Relaxed structures: Fm-3m K2SiF6(111) on P-3m1 Ba5Nb4O15(0001)

1 cell of K2SiF6(111) on 1 of Ba5Nb4O15(0001), with [1-10] along [11-20]; the film is strained by +3.6% and +3.6% in the plane and −2.4% along its normal. The learned potential PET-MAD placed the film on the substrate, for up to three pairs of terminations. DFT then relaxed up to 6 Å on each side of the interface, with the rest of the substrate held and the rest of the film rigid, and the same atoms of each slab alone.

The interface (10 Ba, 24 F, 8 K, 8 Nb, 30 O and 4 Si atoms), relaxed in r2SCAN+rVV10:
84
Lattice="5.789 0 0 -2.8945 5.0134 0 0 0 53.76" pbc="T T F"
Ba 0.001 3.347 7.201
O 1.411 0.825 7.456
O 4.366 0.81 7.46
O 2.9 3.378 7.461
Nb 0 0.001 8.274
Ba 2.894 1.672 9.516
O -0.001 1.716 9.769
O -1.408 4.158 9.768
O 1.41 4.155 9.771
Nb 0 3.344 10.815
Ba 0 0 12.046
O 2.894 0 12.046
O -1.447 2.507 12.046
O 1.447 2.507 12.046
Nb 2.894 1.671 13.284
O 1.469 0.848 14.308
O 4.32 0.848 14.308
O 2.894 3.317 14.308
Ba 0 3.342 14.503
Nb 0 0 15.78
O 0 1.647 16.607
O -1.469 4.19 16.607
O 1.468 4.19 16.607
Ba 2.894 1.671 17.085
Ba 0 3.342 18.761
O 1.426 0.823 19.238
O 4.363 0.823 19.238
O 2.894 3.367 19.238
Nb 0 0 20.066
Ba 2.894 1.671 21.343
O 0 1.696 21.537
O -1.426 4.165 21.537
O 1.426 4.165 21.537
Nb 0 3.342 22.561
Ba 0 0 23.799
O 2.894 0 23.799
O -1.447 2.507 23.799
O 1.447 2.507 23.799
Nb 2.894 1.671 25.026
O 1.48 0.852 26.073
O 4.311 0.857 26.073
O 2.892 3.306 26.073
Ba 0 3.343 26.29
Nb -0.001 0.001 27.565
O 0.009 1.642 28.383
O -1.478 4.185 28.383
O 1.468 4.202 28.383
Ba 2.894 1.672 28.641
K -0.002 3.345 30.581
F 1.718 0.952 31.09
F 4.104 1.02 31.091
F 2.853 3.053 31.088
Si 2.891 1.676 32.106
K -0.004 0.005 33.12
F 2.932 0.289 33.053
F 1.668 2.336 33.051
F 4.072 2.407 33.052
K 2.889 1.674 35.498
F -0.159 1.379 35.575
F 1.776 4.199 35.577
F -1.633 4.462 35.573
Si 5.784 0.001 36.556
F 4.517 0.556 37.539
F 1.109 0.82 37.535
F 3.043 3.64 37.539
K -0.005 3.345 37.614
K 5.784 0.003 39.954
F -1.119 2.527 40.033
F 1.262 2.791 40.029
F -0.159 4.722 40.031
Si -0.005 3.344 41.012
F 0.149 1.969 41.995
F -1.272 3.899 41.995
F 1.109 4.162 41.991
K 2.89 1.674 42.07
K -0.01 3.339 44.421
F 1.727 0.909 44.547
F 4.12 1.048 44.547
F 2.803 3.051 44.547
Si 2.883 1.669 45.543
F 2.965 0.272 46.49
F 1.632 2.297 46.492
F 4.05 2.438 46.492
K 2.885 5.01 46.475

The strained slab of Fm-3m K2SiF6(111) alone (24 F, 8 K and 4 Si atoms), relaxed in r2SCAN+rVV10:
36
Lattice="5.789 0 0 -2.8945 5.0134 0 0 0 28.8" pbc="T T F"
F 1.685 0.952 6.714
F 4.108 1.014 6.711
F 2.842 3.082 6.708
K -0.014 3.356 6.727
Si 2.88 1.684 7.656
F 2.919 0.301 8.657
F 1.663 2.345 8.656
F 4.062 2.41 8.652
K 5.776 0.011 8.759
K 2.884 1.676 11.115
F -0.164 1.382 11.192
F 1.77 4.201 11.195
F -1.638 4.464 11.191
Si 5.779 0.004 12.173
F 4.512 0.559 13.157
F 1.104 0.822 13.152
K -0.01 3.347 13.232
F 3.038 3.642 13.156
K 5.779 0.005 15.571
F 1.257 2.793 15.647
F -0.164 4.724 15.648
F -1.124 2.53 15.651
Si -0.01 3.346 16.629
F 0.143 1.971 17.612
F -1.278 3.901 17.613
F 1.104 4.164 17.608
K 2.885 1.676 17.688
K -0.015 3.341 20.038
F 1.722 0.911 20.165
F 4.115 1.051 20.164
F 2.798 3.054 20.165
Si 2.878 1.672 21.161
F 2.96 0.275 22.108
F 1.627 2.299 22.109
F 4.044 2.44 22.11
K 2.88 5.012 22.093
